Relaxed structures from a DFT study of Si on B's site in free-standing monolayer h-BN

They can include metastable forms and reference structures, such as a clean host or a free molecule. Learned potentials proposed many of the starting structures, and made any amorphous part.

A slab (B80N81Si, charge +2, net moment 1 μB), relaxed in r2SCAN+rVV10:
162
Lattice="22.4948 0 0 -11.2474 19.4811 0 0 0 16" pbc="T T F"
B 10.001 0.001 7.549
B 11.248 2.166 7.54
N 11.248 3.608 7.533
B 9.999 4.33 7.539
B 12.496 4.33 7.539
N 9.998 5.772 7.528
N 12.497 5.772 7.528
B 8.75 6.494 7.539
B 11.248 6.494 7.523
B 13.745 6.494 7.539
N 6.25 7.937 7.55
N 8.749 7.936 7.533
N 11.248 7.936 7.528
N 13.746 7.936 7.533
N 16.245 7.937 7.549
B -5.001 8.66 7.548
B 5.002 8.66 7.548
B 7.5 8.657 7.54
B 9.998 8.657 7.54
B 12.497 8.657 7.539
B 14.995 8.657 7.539
N -4.999 10.101 7.529
N -2.5 10.102 7.521
N 0 10.103 7.522
N 2.5 10.102 7.522
N 4.999 10.101 7.53
N 14.996 10.1 7.55
B -6.248 10.819 7.548
B -3.749 10.823 7.52
B -1.25 10.824 7.508
B 1.25 10.824 7.509
B 3.749 10.823 7.521
B 6.248 10.819 7.549
N -3.748 12.265 7.522
N -1.249 12.266 7.492
N 1.25 12.266 7.492
N 3.748 12.265 7.523
B -2.499 12.987 7.509
B 0 12.987 7.489
B 2.499 12.987 7.51
N -2.498 14.43 7.523
N 0 14.43 7.493
N 2.498 14.43 7.524
B -1.249 15.151 7.51
B 1.249 15.151 7.51
N -1.248 16.594 7.523
N 1.249 16.594 7.524
B 0 17.317 7.522
N 0 18.76 7.531
B 12.494 0.001 7.55
N 7.503 1.445 7.649
N 9.999 1.444 7.55
N 12.496 1.444 7.551
N 14.992 1.445 7.65
B 8.752 2.167 7.585
B 13.743 2.167 7.586
N 8.75 3.609 7.571
N 13.745 3.609 7.571
B 7.503 4.332 7.604
B 14.992 4.331 7.604
N 5.003 5.775 7.648
N 7.5 5.773 7.57
N 14.995 5.773 7.571
N 17.492 5.775 7.648
B 6.253 6.495 7.585
B 16.243 6.495 7.585
N -3.752 7.941 7.579
N -1.251 7.942 7.608
N 1.251 7.942 7.609
N 3.752 7.941 7.579
B -2.501 8.662 7.566
B 0 8.663 7.577
B 2.502 8.662 7.567
N 7.499 10.1 7.55
N 9.998 10.099 7.572
N 12.497 10.099 7.571
B 8.748 10.818 7.586
B 11.248 10.818 7.605
B 13.747 10.818 7.585
N -6.246 12.261 7.579
N 6.246 12.261 7.581
N 13.748 12.261 7.649
B -4.996 12.983 7.567
B 4.997 12.983 7.568
N -4.995 14.427 7.609
N 4.995 14.427 7.611
B -3.745 15.15 7.578
B 3.745 15.15 7.58
N -3.744 16.593 7.609
N 3.744 16.593 7.611
B -2.495 17.316 7.568
B 2.495 17.316 7.569
N -2.494 18.76 7.58
N 2.494 18.76 7.581
B 7.512 0.002 7.651
B 14.983 0.002 7.652
B 6.26 2.17 7.727
B 16.235 2.17 7.728
N 6.254 3.61 7.684
N 16.241 3.61 7.685
B 5.009 4.336 7.726
B 17.486 4.336 7.727
N -2.507 5.788 7.734
N 2.508 5.788 7.734
B -1.254 6.507 7.708
B 1.254 6.507 7.709
B 3.758 6.504 7.65
B 18.737 6.504 7.65
N 8.747 12.261 7.65
N 11.248 12.26 7.685
B 7.494 12.974 7.652
B 9.997 12.975 7.728
B 12.498 12.975 7.727
B 15.002 12.974 7.651
N -7.488 14.415 7.735
N 7.489 14.415 7.736
B -6.239 15.141 7.709
B 6.239 15.141 7.711
B -4.985 17.313 7.709
B 4.985 17.313 7.711
N -4.981 18.758 7.735
N 4.981 18.758 7.737
N 0 5.788 7.784
N -6.235 16.587 7.785
N 6.235 16.587 7.787
B 5.038 0.003 7.866
B 17.457 0.003 7.867
N 5.011 1.447 7.858
N 17.484 1.447 7.859
N 3.759 3.616 7.858
N 18.736 3.616 7.858
B 0 4.365 7.946
B 2.522 4.361 7.866
B 19.973 4.361 7.866
N 9.995 14.418 7.859
N 12.5 14.418 7.858
B 8.731 15.116 7.867
B 13.764 15.116 7.866
B -7.467 17.298 7.946
B 7.467 17.298 7.948
B 3.774 2.179 7.961
B 18.721 2.179 7.961
N -1.268 3.655 8.013
N 1.269 3.655 8.013
B 11.248 15.124 7.961
N -8.716 16.555 8.013
N 8.717 16.555 8.014
N -7.448 18.752 8.013
N 7.448 18.752 8.014
B 2.601 0.002 8.211
B 19.895 0.002 8.211
N 2.518 1.454 8.169
N 19.977 1.454 8.169
B -1.302 2.251 8.211
B 1.302 2.251 8.211
N 11.248 16.573 8.169
B -9.948 17.228 8.211
B 9.949 17.228 8.211
N 0 1.617 8.416
N -9.847 18.672 8.415
N 9.847 18.672 8.415
Si 0 0 8.511

A slab (B80N81Si, charge +1), relaxed in r2SCAN+rVV10:
162
Lattice="22.4948 0 0 -11.2474 19.4811 0 0 0 16" pbc="T T F"
B 10.002 0.002 7.594
B 12.493 0.002 7.61
N 10 1.444 7.593
N 12.496 1.444 7.607
B 8.754 2.168 7.613
B 11.248 2.167 7.592
B 13.741 2.168 7.638
N 8.751 3.609 7.604
N 11.248 3.609 7.586
N 13.745 3.609 7.623
B 7.506 4.333 7.625
B 10 4.331 7.587
B 12.495 4.331 7.595
B 14.989 4.333 7.648
N 7.501 5.773 7.605
N 9.999 5.772 7.581
N 12.496 5.772 7.586
N 14.994 5.773 7.618
B 6.255 6.497 7.615
B 8.751 6.494 7.588
B 11.248 6.493 7.581
B 13.744 6.494 7.594
B 16.24 6.496 7.626
N -3.753 7.942 7.614
N -1.251 7.942 7.634
N 1.251 7.942 7.632
N 3.753 7.942 7.612
N 6.251 7.937 7.596
N 8.749 7.936 7.589
N 11.247 7.935 7.588
N 13.746 7.936 7.588
N 16.244 7.937 7.596
B -2.503 8.663 7.604
B 0 8.665 7.612
B 2.503 8.664 7.605
B 5.003 8.661 7.597
B 7.501 8.657 7.596
B 9.999 8.655 7.598
B 12.496 8.655 7.596
B 14.994 8.656 7.591
B 17.491 8.66 7.593
N -5 10.101 7.578
N -2.5 10.103 7.572
N 0 10.103 7.576
N 2.5 10.103 7.58
N 5 10.101 7.592
N 7.499 10.099 7.612
N 9.998 10.098 7.628
N 12.497 10.098 7.622
N 14.996 10.099 7.598
B -3.75 10.822 7.572
B -1.25 10.824 7.566
B 1.25 10.825 7.572
B 3.75 10.822 7.587
B 6.249 10.818 7.614
B 8.748 10.816 7.643
B 13.746 10.815 7.629
B 16.246 10.817 7.594
N -6.246 12.26 7.616
N -3.748 12.264 7.573
N -1.249 12.266 7.557
N 1.25 12.266 7.566
N 3.748 12.265 7.597
N 6.246 12.26 7.646
B -4.996 12.981 7.605
B -2.498 12.986 7.567
B 0 12.987 7.562
B 2.498 12.986 7.587
B 4.996 12.982 7.638
N -4.995 14.426 7.635
N -2.498 14.429 7.576
N 0 14.43 7.566
N 2.498 14.429 7.601
B -3.744 15.148 7.613
B -1.248 15.151 7.572
B 1.248 15.151 7.586
N -3.743 16.593 7.632
N -1.248 16.594 7.58
N 1.248 16.594 7.596
B -2.493 17.316 7.605
B 0 17.317 7.586
B 2.493 17.316 7.636
N -2.493 18.76 7.61
N 0 18.76 7.589
N 2.493 18.76 7.642
B 7.515 0.003 7.657
B 14.98 0.003 7.7
N 7.504 1.445 7.655
N 14.991 1.445 7.693
B 6.262 2.171 7.713
N 6.254 3.611 7.681
N 16.241 3.611 7.714
B 5.012 4.337 7.713
B 17.483 4.337 7.743
N -2.508 5.788 7.735
N 2.508 5.788 7.721
N 5.004 5.775 7.656
N 17.491 5.775 7.675
B -1.255 6.509 7.711
B 1.255 6.509 7.705
B 3.76 6.506 7.659
B 18.735 6.506 7.671
B 11.247 10.814 7.653
N 8.747 12.26 7.699
N 11.247 12.259 7.719
N 13.747 12.26 7.678
B 7.493 12.971 7.704
B 12.498 12.972 7.747
B 15.002 12.971 7.674
N -7.488 14.415 7.737
N 4.994 14.426 7.677
B -6.238 15.139 7.712
B 3.743 15.148 7.65
N 3.743 16.593 7.675
B -4.983 17.313 7.705
N -4.98 18.758 7.72
B 5.04 0.004 7.827
N 5.01 1.447 7.818
B 16.232 2.171 7.755
N 3.758 3.615 7.818
B 2.524 4.363 7.827
N 0 5.788 7.768
B 9.997 12.971 7.76
N 7.488 14.414 7.777
B 6.237 15.139 7.759
N -6.235 16.587 7.768
N 6.234 16.587 7.822
B 4.982 17.313 7.757
N 4.98 18.758 7.774
B 17.454 0.004 7.882
N 17.484 1.447 7.868
B 3.775 2.179 7.908
N 18.736 3.616 7.852
B 0 4.366 7.907
B 19.971 4.363 7.85
N 9.995 14.418 7.871
N 12.5 14.418 7.855
B 8.731 15.113 7.885
B 13.764 15.114 7.852
B -7.466 17.298 7.907
B 18.72 2.18 7.95
N -1.268 3.654 7.974
N 1.269 3.654 7.958
B 11.248 15.122 7.953
N -8.717 16.556 7.975
N 8.717 16.555 8.014
B 7.466 17.298 7.958
N -7.449 18.753 7.958
N 7.449 18.753 8.012
B 2.601 0.003 8.144
N 2.517 1.453 8.101
N 19.979 1.454 8.137
B 1.303 2.251 8.144
N 11.249 16.576 8.139
B 19.896 0.003 8.185
B -1.301 2.252 8.163
B -9.948 17.229 8.164
B 9.95 17.228 8.186
N 0.002 1.617 8.348
Si 0.003 0.002 8.443
N -9.846 18.674 8.351
N 9.85 18.674 8.376

A slab (B80N81Si, net moment 1 μB), relaxed in r2SCAN+rVV10:
162
Lattice="22.4948 0 0 -11.2474 19.4811 0 0 0 16" pbc="T T F"
B 7.502 0.001 7.34
B 9.999 0.001 7.29
B 12.496 0.001 7.292
B 14.993 0.001 7.345
N 9.998 1.443 7.304
N 12.497 1.443 7.306
B 8.748 2.165 7.331
B 11.248 2.165 7.31
B 13.747 2.165 7.334
N 8.748 3.608 7.343
N 11.248 3.608 7.327
N 13.747 3.608 7.345
B 9.998 4.329 7.339
B 12.497 4.329 7.34
N -3.75 7.939 7.33
N -1.25 7.939 7.325
N 1.25 7.939 7.326
N 3.751 7.939 7.331
N 6.249 7.936 7.344
N 16.246 7.936 7.343
B -5 8.659 7.329
B -2.5 8.659 7.316
B 0 8.66 7.313
B 2.5 8.66 7.317
B 5 8.659 7.331
N -4.999 10.101 7.318
N -2.5 10.102 7.297
N 0 10.102 7.292
N 2.5 10.102 7.299
N 4.999 10.101 7.321
B -6.249 10.821 7.334
B -3.749 10.823 7.302
B -1.25 10.823 7.288
B 1.25 10.823 7.289
B 3.75 10.823 7.306
B 6.249 10.821 7.338
N -6.248 12.263 7.337
N -3.749 12.265 7.296
N -1.25 12.266 7.278
N 1.25 12.266 7.28
N 3.749 12.265 7.3
N 6.248 12.263 7.343
B -4.998 12.986 7.316
B -2.499 12.987 7.283
B 0 12.987 7.275
B 2.499 12.987 7.287
B 4.998 12.986 7.322
N -4.997 14.429 7.322
N -2.499 14.43 7.279
N 0 14.43 7.269
N 2.499 14.43 7.284
N 4.998 14.429 7.328
B -3.748 15.151 7.3
B -1.249 15.152 7.271
B 1.25 15.152 7.273
B 3.748 15.151 7.306
N -3.747 16.594 7.306
N -1.249 16.595 7.27
N 1.249 16.595 7.272
N 3.748 16.594 7.312
B -2.498 17.317 7.288
B 0 17.317 7.271
B 2.498 17.316 7.293
N -2.497 18.76 7.297
N 0 18.76 7.277
N 2.498 18.76 7.301
N 7.498 1.444 7.354
N 14.997 1.444 7.359
B 6.249 2.165 7.415
B 16.246 2.165 7.419
N 6.25 3.608 7.402
N 16.246 3.608 7.405
B 5 4.329 7.425
B 7.499 4.329 7.365
B 14.996 4.329 7.368
B 17.495 4.329 7.428
N -2.503 5.779 7.396
N 0 5.778 7.413
N 2.503 5.779 7.395
N 5 5.772 7.377
N 7.499 5.772 7.359
N 9.998 5.772 7.351
N 12.497 5.772 7.352
N 14.996 5.772 7.36
N 17.495 5.772 7.378
B -3.752 6.497 7.366
B -1.251 6.498 7.376
B 1.251 6.498 7.375
B 3.752 6.497 7.365
B 6.249 6.493 7.358
B 8.748 6.493 7.356
B 11.248 6.493 7.356
B 13.747 6.493 7.356
B 16.246 6.493 7.358
N 8.748 7.936 7.36
N 11.248 7.936 7.368
N 13.747 7.936 7.359
B 7.499 8.658 7.352
B 9.998 8.657 7.371
B 12.497 8.657 7.37
B 14.996 8.658 7.35
N 7.499 10.101 7.355
N 9.998 10.1 7.386
N 12.497 10.1 7.385
N 14.996 10.101 7.352
B 8.749 10.822 7.38
B 11.248 10.821 7.403
B 13.746 10.822 7.377
N 8.748 12.265 7.403
N 11.248 12.264 7.442
N 13.747 12.265 7.4
B -7.497 12.983 7.379
B 7.497 12.983 7.384
N -7.494 14.424 7.407
N 7.495 14.424 7.412
B -6.246 15.149 7.376
B 6.246 15.148 7.383
N -6.244 16.592 7.408
N 6.244 16.592 7.415
B -4.995 17.316 7.361
B 4.995 17.316 7.368
N -4.992 18.759 7.378
N 4.992 18.759 7.385
B 5.012 0 7.48
B 17.483 0 7.486
N 5.001 1.444 7.499
N 17.494 1.444 7.505
N 3.751 3.609 7.507
N 18.744 3.609 7.51
B -2.507 4.341 7.492
B 0 4.342 7.531
B 2.507 4.341 7.49
B 9.998 12.986 7.457
B 12.497 12.986 7.455
N 9.998 14.427 7.534
N 12.497 14.427 7.532
B -8.742 15.139 7.505
B 8.742 15.139 7.509
B -7.488 17.31 7.531
B 7.488 17.31 7.537
B 3.751 2.165 7.601
B 18.744 2.165 7.605
N -1.259 3.63 7.587
N 1.259 3.63 7.585
B 11.248 15.15 7.627
N -8.733 16.576 7.594
N 8.733 16.576 7.598
N -7.474 18.756 7.582
N 7.475 18.756 7.588
N 2.508 1.448 7.804
N 19.988 1.448 7.807
B -1.263 2.212 7.83
B 1.264 2.212 7.829
N 11.248 16.586 7.82
B -9.963 17.281 7.838
B 9.964 17.281 7.84
B -8.7 19.47 7.828
B 8.7 19.47 7.832
N 0 1.578 8.084
N -9.88 18.694 8.086
N 9.881 18.693 8.089
Si 0.001 0.002 8.731

A slab (B80N81Si, charge +1), relaxed in HSE06:
162
Lattice="22.4557 0 0 -11.2278 19.4472 0 0 0 16" pbc="T T F"
B 9.985 0.003 7.598
B 12.471 0.003 7.608
N 9.982 1.442 7.597
N 12.474 1.442 7.606
B 8.739 2.165 7.623
B 11.228 2.164 7.592
B 13.717 2.165 7.638
N 8.735 3.603 7.611
N 11.228 3.603 7.584
N 13.721 3.603 7.623
B 7.492 4.326 7.638
B 9.983 4.324 7.587
B 12.473 4.324 7.592
N 7.488 5.763 7.612
N 9.981 5.763 7.579
N 12.475 5.763 7.582
N 14.968 5.763 7.621
B 6.244 6.486 7.625
B 8.736 6.483 7.588
B 11.228 6.482 7.577
B 13.72 6.483 7.593
B 16.212 6.486 7.633
N -3.746 7.928 7.625
N -1.249 7.929 7.649
N 1.249 7.929 7.648
N 3.746 7.928 7.623
N 6.24 7.923 7.599
N 8.734 7.922 7.586
N 11.228 7.922 7.583
N 13.722 7.922 7.588
N 16.216 7.923 7.601
B -2.498 8.649 7.615
B 0 8.65 7.624
B 2.498 8.649 7.615
B 4.995 8.646 7.6
B 7.488 8.642 7.594
B 9.981 8.64 7.594
B 12.475 8.64 7.594
B 14.968 8.642 7.593
B 17.461 8.646 7.6
N -4.991 10.083 7.584
N -2.496 10.085 7.578
N 0 10.086 7.58
N 2.496 10.085 7.582
N 4.991 10.083 7.59
N 7.486 10.082 7.608
N 9.981 10.081 7.624
N 12.475 10.081 7.622
N 14.97 10.082 7.602
B -3.743 10.804 7.577
B -1.248 10.806 7.569
B 1.248 10.806 7.572
B 3.743 10.804 7.585
B 6.238 10.799 7.609
B 8.733 10.797 7.64
B 13.723 10.797 7.634
B 16.218 10.799 7.6
N -6.235 12.239 7.626
N -3.742 12.243 7.578
N -1.247 12.245 7.557
N 1.247 12.245 7.562
N 3.742 12.243 7.591
N 6.235 12.239 7.64
B -4.987 12.959 7.615
B -2.494 12.964 7.57
B 0 12.965 7.558
B 2.494 12.964 7.58
B 4.987 12.959 7.631
N -4.986 14.401 7.65
N -2.494 14.404 7.58
N 0 14.405 7.562
N 2.493 14.404 7.593
B -3.737 15.122 7.624
B -1.246 15.125 7.572
B 1.246 15.125 7.58
B 3.737 15.122 7.643
N -3.737 16.564 7.648
N -1.246 16.566 7.581
N 1.246 16.566 7.59
B -2.489 17.286 7.614
B 0 17.287 7.583
B 2.488 17.286 7.63
N -2.489 18.727 7.621
N 0 18.728 7.588
N 2.488 18.727 7.639
B 7.502 0.003 7.678
B 14.953 0.003 7.7
N 7.491 1.443 7.675
N 14.965 1.443 7.695
B 6.252 2.168 7.74
N 6.243 3.605 7.704
N 16.212 3.605 7.722
B 5.003 4.33 7.741
B 14.963 4.326 7.652
N 4.995 5.766 7.676
N 17.461 5.766 7.687
B -1.253 6.498 7.734
B 1.253 6.498 7.731
B 3.754 6.495 7.68
B 18.702 6.495 7.687
B 11.228 10.796 7.653
N 8.732 12.238 7.697
N 11.228 12.238 7.723
N 13.724 12.239 7.688
B 7.479 12.948 7.701
B 14.976 12.949 7.687
N 4.985 14.401 7.67
B -6.227 15.113 7.734
N 3.736 16.564 7.669
B -4.974 17.283 7.73
N -4.971 18.726 7.749
B 16.204 2.168 7.761
B 17.452 4.33 7.756
N -2.504 5.779 7.757
N 0 5.779 7.797
N 2.504 5.779 7.75
B 9.979 12.949 7.762
B 12.476 12.949 7.756
N -7.475 14.389 7.758
N 7.475 14.389 7.775
B 6.226 15.113 7.754
N -6.224 16.558 7.796
N 6.223 16.558 7.819
B 4.973 17.283 7.754
N 4.971 18.726 7.774
B 5.032 0.004 7.862
B 17.423 0.004 7.885
N 5.002 1.445 7.853
N 17.453 1.445 7.875
B 3.769 2.176 7.945
N 3.752 3.61 7.854
N 18.703 3.61 7.869
B 0 4.359 7.938
B 2.52 4.356 7.863
B 19.936 4.356 7.872
N 9.978 14.392 7.875
N 12.478 14.393 7.869
B 8.715 15.087 7.885
B 13.741 15.087 7.872
B -7.453 17.268 7.937
B 18.688 2.176 7.962
N -1.266 3.649 8
N 1.267 3.649 7.994
B 11.228 15.096 7.961
N -8.701 16.526 7.999
N 8.701 16.526 8.013
B 7.453 17.267 7.957
N -7.434 18.72 7.993
N 7.434 18.72 8.013
N 2.513 1.451 8.133
N 19.944 1.451 8.146
N 11.229 16.546 8.145
B 2.597 0.003 8.172
B 19.86 0.002 8.186
B -1.299 2.248 8.18
B 1.301 2.248 8.173
B -9.931 17.198 8.179
B 9.932 17.198 8.186
Si 0.001 0.001 8.443
N 0.001 1.614 8.364
N -9.829 18.641 8.363
N 9.831 18.641 8.37

A slab (B80N81Si, net moment 1 μB), relaxed in HSE06:
162
Lattice="22.4557 0 0 -11.2278 19.4472 0 0 0 16" pbc="T T F"
N -1.248 12.245 7.243
N 1.248 12.245 7.245
B 0 12.965 7.241
N 0 14.405 7.24
B -1.247 15.126 7.25
B 9.981 0.001 7.29
B 12.475 0.001 7.291
N 9.98 1.441 7.303
N 12.476 1.441 7.304
B 8.733 2.161 7.332
B 11.228 2.161 7.305
B 13.723 2.161 7.334
N 8.733 3.602 7.336
N 11.228 3.602 7.314
N 13.723 3.602 7.337
B 9.98 4.322 7.323
B 12.475 4.322 7.323
N 7.486 5.762 7.342
N 9.98 5.762 7.324
N 12.475 5.762 7.325
N 14.97 5.762 7.343
B 6.238 6.482 7.343
B 8.733 6.482 7.329
B 11.228 6.482 7.325
B 13.723 6.482 7.329
B 16.218 6.482 7.343
N -3.744 7.925 7.313
N -1.248 7.925 7.313
N 1.248 7.925 7.313
N 3.744 7.925 7.314
N 6.238 7.923 7.319
N 8.733 7.923 7.326
N 11.228 7.923 7.331
N 13.723 7.923 7.326
N 16.217 7.923 7.318
B -4.991 8.644 7.305
B -2.496 8.644 7.296
B 0 8.644 7.294
B 2.496 8.644 7.296
B 4.991 8.644 7.306
B 7.486 8.643 7.321
B 9.981 8.643 7.335
B 12.475 8.643 7.335
B 14.97 8.643 7.32
N -4.99 10.084 7.289
N -2.495 10.084 7.268
N 0 10.084 7.262
N 2.495 10.084 7.269
N 4.991 10.084 7.291
N 7.486 10.083 7.324
N 14.97 10.083 7.322
B -6.238 10.803 7.308
B -3.743 10.804 7.273
B -1.248 10.804 7.256
B 1.248 10.804 7.256
B 3.743 10.804 7.275
B 6.238 10.803 7.31
N -6.237 12.243 7.317
N -3.742 12.244 7.267
N 3.743 12.244 7.27
N 6.237 12.243 7.32
B -4.99 12.964 7.297
B -2.495 12.965 7.254
B 2.495 12.965 7.256
B 4.99 12.964 7.3
N -4.989 14.404 7.313
N -2.495 14.405 7.257
N 2.495 14.405 7.26
N 4.989 14.404 7.317
B -3.742 15.125 7.29
B 1.247 15.126 7.251
B 3.742 15.125 7.294
N -3.741 16.566 7.306
N -1.247 16.566 7.258
N 1.247 16.566 7.259
N 3.741 16.566 7.31
B -2.494 17.287 7.286
B 0 17.287 7.261
B 2.494 17.287 7.288
N -2.493 18.727 7.301
N 0 18.727 7.273
N 2.493 18.727 7.303
B 7.489 0.001 7.352
B 14.967 0.001 7.355
N 7.485 1.441 7.365
N 14.971 1.441 7.368
B 6.238 2.162 7.43
B 16.218 2.162 7.432
N 6.239 3.602 7.409
N 16.217 3.602 7.411
B 4.991 4.321 7.433
B 7.486 4.322 7.36
B 14.97 4.322 7.361
B 17.465 4.321 7.435
N -2.498 5.768 7.402
N 0 5.768 7.421
N 2.498 5.768 7.401
N 4.991 5.762 7.373
N 17.465 5.762 7.374
B -3.745 6.486 7.361
B -1.249 6.486 7.376
B 1.249 6.486 7.376
B 3.745 6.486 7.36
N 9.981 10.083 7.354
N 12.475 10.083 7.353
B 8.733 10.804 7.353
B 11.228 10.803 7.376
B 13.722 10.804 7.352
N 8.733 12.244 7.387
N 11.228 12.243 7.428
N 13.722 12.244 7.385
B -7.484 12.961 7.368
B 7.484 12.961 7.371
B 9.981 12.964 7.449
B 12.475 12.964 7.448
N -7.481 14.399 7.409
N 7.482 14.399 7.412
B -6.235 15.123 7.379
B 6.235 15.123 7.383
N -6.232 16.563 7.423
N 6.233 16.563 7.427
B -4.986 17.286 7.373
B 4.987 17.286 7.377
N -4.983 18.727 7.397
N 4.983 18.727 7.401
B 5.004 0 7.506
B 17.452 0 7.51
N 4.992 1.442 7.524
N 17.463 1.442 7.528
N 3.745 3.603 7.525
N 18.711 3.603 7.528
B -2.502 4.334 7.509
B 2.503 4.334 7.507
N 9.98 14.402 7.541
N 12.475 14.402 7.54
B -8.726 15.113 7.517
B 8.726 15.113 7.52
B 3.745 2.162 7.627
B 18.711 2.162 7.63
N -1.257 3.625 7.612
N 1.257 3.625 7.611
B 0 4.335 7.552
B 11.228 15.123 7.64
N -8.717 16.546 7.618
N 8.717 16.546 7.621
B -7.474 17.28 7.555
B 7.474 17.28 7.559
N -7.46 18.723 7.612
N 7.46 18.723 7.616
N 2.504 1.446 7.833
N 19.952 1.446 7.836
N 11.228 16.557 7.842
B -1.263 2.21 7.861
B 1.263 2.209 7.859
B -9.946 17.25 7.865
B 9.946 17.25 7.866
B -8.684 19.436 7.859
B 8.684 19.436 7.863
N 0 1.579 8.116
N -9.862 18.659 8.116
N 9.862 18.659 8.119
Si 0.001 0.002 8.76

A slab (B80N81Si, charge -1), relaxed in r2SCAN+rVV10:
162
Lattice="22.4948 0 0 -11.2474 19.4811 0 0 0 16" pbc="T T F"
N -2.499 10.101 7.124
N 0 10.101 7.114
N 2.499 10.101 7.127
B -3.749 10.823 7.126
B -1.25 10.822 7.102
B 1.25 10.822 7.103
B 3.749 10.823 7.129
N -3.749 12.266 7.104
N -1.25 12.266 7.074
N 1.25 12.266 7.075
N 3.749 12.266 7.107
B -5 12.989 7.133
B -2.5 12.988 7.083
B 0 12.988 7.067
B 2.5 12.988 7.085
B 5 12.989 7.136
N -4.999 14.431 7.138
N -2.5 14.431 7.078
N 0 14.431 7.059
N 2.5 14.431 7.079
N 4.999 14.431 7.14
B -3.751 15.153 7.114
B -1.25 15.153 7.071
B 1.251 15.153 7.072
B 3.752 15.153 7.116
N -3.749 16.595 7.135
N -1.25 16.595 7.086
N 1.25 16.595 7.086
N 3.749 16.595 7.136
B -2.502 17.317 7.123
B 0 17.317 7.097
B 2.502 17.317 7.123
N 0 18.76 7.127
B 7.494 -0.001 7.218
B 9.996 -0.001 7.155
B 12.499 -0.001 7.155
B 15.001 -0.001 7.218
N 9.997 1.443 7.189
N 12.498 1.443 7.188
B 8.744 2.163 7.229
B 11.248 2.163 7.199
B 13.752 2.163 7.228
N 8.747 3.607 7.248
N 11.248 3.607 7.223
N 13.748 3.607 7.246
B 9.996 4.328 7.237
B 12.499 4.328 7.236
N 9.997 5.772 7.242
N 12.498 5.772 7.241
B 8.746 6.493 7.244
B 11.248 6.494 7.24
B 13.749 6.493 7.242
N -3.749 7.937 7.199
N -1.249 7.938 7.189
N 1.25 7.938 7.19
N 3.749 7.937 7.202
N 6.248 7.936 7.218
N 8.748 7.937 7.233
N 11.248 7.937 7.24
N 13.747 7.937 7.231
N 16.247 7.936 7.215
B -4.997 8.658 7.189
B -2.498 8.657 7.169
B 0 8.656 7.163
B 2.499 8.657 7.171
B 4.998 8.658 7.192
B 7.497 8.659 7.218
B 9.997 8.66 7.238
B 12.498 8.66 7.236
B 14.998 8.659 7.215
N -4.998 10.101 7.156
N 4.999 10.101 7.16
N 7.498 10.102 7.204
N 9.998 10.102 7.243
N 12.497 10.102 7.242
N 14.997 10.102 7.201
B -6.248 10.824 7.173
B 6.249 10.824 7.176
B 8.748 10.827 7.231
B 13.747 10.827 7.229
N -6.248 12.266 7.165
N 6.248 12.266 7.168
N 8.749 12.268 7.249
N 13.746 12.268 7.247
B -7.499 12.991 7.217
B 7.499 12.991 7.219
N -7.497 14.429 7.245
N 7.497 14.429 7.246
B -6.251 15.155 7.208
B 6.251 15.155 7.209
N -6.246 16.594 7.249
N 6.247 16.594 7.25
B -5.003 17.317 7.209
B 5.003 17.317 7.209
N -2.5 18.76 7.155
N 2.5 18.76 7.156
N 7.496 1.442 7.254
N 14.999 1.442 7.253
B 6.24 2.161 7.331
B 16.256 2.161 7.329
N 6.247 3.607 7.324
N 16.248 3.607 7.322
B 4.991 4.323 7.348
B 7.494 4.326 7.276
B 15.002 4.326 7.275
B 17.504 4.323 7.346
N -2.5 5.775 7.297
N 0 5.776 7.306
N 2.5 5.775 7.299
N 4.997 5.771 7.284
N 7.497 5.772 7.259
N 14.998 5.772 7.257
N 17.498 5.771 7.282
B -3.746 6.492 7.259
B -1.248 6.491 7.263
B 1.249 6.491 7.264
B 3.746 6.492 7.261
B 6.245 6.491 7.253
B 16.25 6.491 7.25
B 11.248 10.828 7.26
N 11.248 12.267 7.299
B 9.999 12.997 7.313
B 12.496 12.997 7.312
N -4.997 18.759 7.25
N 4.997 18.759 7.25
N 4.998 1.442 7.416
N 17.497 1.442 7.415
N 3.749 3.607 7.435
N 18.747 3.607 7.434
B -2.495 4.328 7.405
B 0 4.328 7.434
B 2.496 4.328 7.407
N 9.998 14.432 7.394
N 12.497 14.432 7.394
B -8.747 15.156 7.358
B 8.748 15.156 7.359
N -8.739 16.585 7.446
N 8.74 16.585 7.446
B -7.5 17.317 7.386
B 7.5 17.317 7.387
B -6.252 19.478 7.371
B 6.252 19.478 7.371
B 3.735 2.156 7.533
B 18.76 2.156 7.532
N -1.254 3.62 7.492
N 1.254 3.62 7.492
B 11.248 15.168 7.502
N -7.486 18.757 7.456
N 7.486 18.757 7.455
N 2.505 1.445 7.735
N 19.99 1.445 7.734
N 11.248 16.588 7.708
B -9.974 17.316 7.722
B 9.974 17.316 7.722
B -8.737 19.459 7.734
B 8.737 19.459 7.734
B -1.237 2.183 7.753
B 1.238 2.183 7.753
N 0 1.546 8.017
N -9.906 18.704 7.998
N 9.906 18.704 7.998
Si 11.247 19.47 8.941
